Relaxed structures: Al0.6875Ga0.3125N/GaN on GaN(10−10)

Each layer is strained to the substrate's lattice, and an alloy is one quasirandom cell.

A superlattice of the two layers (Al22Ga42N64), relaxed in r2SCAN:
128
Lattice="10.362 0 0 0 6.364 0 0 0 21.7137" pbc="T T T"
N 0.683 1.591 0.949
Al 3.876 1.594 0.912
N 5.8 1.595 0.948
Ga 9.064 1.596 0.897
N 0.689 4.774 0.938
Ga 3.88 4.77 0.907
N 5.857 4.77 0.944
Ga 9.063 4.769 0.895
N 3.227 0.035 1.793
Al 6.441 0.005 1.794
N 8.351 0.002 1.755
N 3.216 3.147 1.798
Al 1.294 3.184 1.793
Al 6.453 3.177 1.8
N 8.371 3.181 1.806
Al 1.307 6.363 1.784
N 0.614 3.224 3.564
Al 3.885 3.188 3.57
N 5.81 3.184 3.589
Al 9.042 3.188 3.568
N 0.673 6.323 3.563
Al 3.883 6.358 3.571
N 5.816 6.362 3.59
Ga 9.049 6.359 3.567
Ga 1.298 1.597 4.441
N 3.281 1.593 4.403
N 8.381 1.626 4.419
N 8.363 4.738 4.425
N 3.243 4.771 4.44
Al 6.45 1.594 4.45
Al 1.302 4.767 4.453
Al 6.438 4.77 4.458
Al 3.873 4.774 6.24
Ga 9.061 4.773 6.244
N 0.685 1.592 6.292
Ga 3.889 1.589 6.253
N 5.875 1.589 6.259
Ga 9.051 1.591 6.25
N 0.698 4.772 6.252
N 5.807 4.775 6.255
Al 1.305 3.186 7.126
N 3.23 3.22 7.133
Al 6.44 3.189 7.129
N 8.353 3.187 7.122
N 3.22 6.325 7.135
Al 1.293 6.36 7.131
Al 6.451 6.357 7.13
N 8.374 6.359 7.157
N 0.613 0.036 8.902
Al 3.886 0 8.908
N 5.81 0.001 8.921
Al 9.045 0.002 8.921
N 0.672 3.147 8.904
Al 3.884 3.18 8.911
N 5.816 3.18 8.927
Ga 9.052 3.18 8.93
N 3.223 1.587 9.742
Al 1.295 1.584 9.783
Al 6.453 1.587 9.783
N 8.37 1.552 9.784
Ga 1.301 4.779 9.787
N 3.28 4.775 9.756
Al 6.452 4.777 9.785
N 8.377 4.812 9.783
N 0.676 1.59 11.566
Ga 3.887 1.59 11.593
N 5.848 1.59 11.57
Ga 9.07 1.586 11.606
N 0.655 4.773 11.617
Ga 3.9 4.773 11.607
N 5.859 4.774 11.576
Ga 9.058 4.778 11.613
Ga 1.298 0.005 12.522
N 3.254 0 12.522
Ga 6.478 0.003 12.514
N 8.434 0.003 12.538
Ga 1.297 3.177 12.519
N 3.254 3.181 12.52
Ga 6.478 3.179 12.511
N 8.435 3.178 12.525
N 0.663 0.002 14.361
Ga 3.89 0.001 14.361
N 5.842 0 14.354
Ga 9.072 0.001 14.367
N 0.663 3.179 14.359
Ga 3.891 3.181 14.359
N 5.843 3.182 14.352
Ga 9.071 3.181 14.361
Ga 1.301 1.591 15.282
N 3.253 1.591 15.28
Ga 6.48 1.591 15.276
N 8.432 1.592 15.281
Ga 1.3 4.772 15.278
N 3.253 4.773 15.281
Ga 6.48 4.773 15.276
N 8.433 4.772 15.28
N 0.661 1.591 17.119
Ga 3.891 1.591 17.117
N 5.843 1.591 17.116
Ga 9.07 1.591 17.115
N 0.663 4.773 17.118
Ga 3.89 4.773 17.122
N 5.842 4.773 17.117
Ga 9.071 4.773 17.115
Ga 1.3 0.001 18.039
N 3.253 0.003 18.041
Ga 6.48 0 18.039
N 8.433 0 18.032
Ga 1.301 3.181 18.038
N 3.253 3.179 18.04
Ga 6.48 3.182 18.038
N 8.433 3.182 18.03
N 0.664 0.004 19.879
Ga 3.89 0.006 19.88
N 5.844 0.001 19.879
Ga 9.07 0.003 19.867
N 0.665 3.178 19.878
Ga 3.89 3.177 19.879
N 5.843 3.182 19.878
Ga 9.071 3.179 19.863
Ga 1.31 1.592 20.806
N 3.273 1.592 20.835
Ga 6.469 1.592 20.811
N 8.428 1.594 20.779
Ga 1.298 4.773 20.794
N 3.253 4.773 20.784
Ga 6.479 4.772 20.801
N 8.437 4.77 20.773
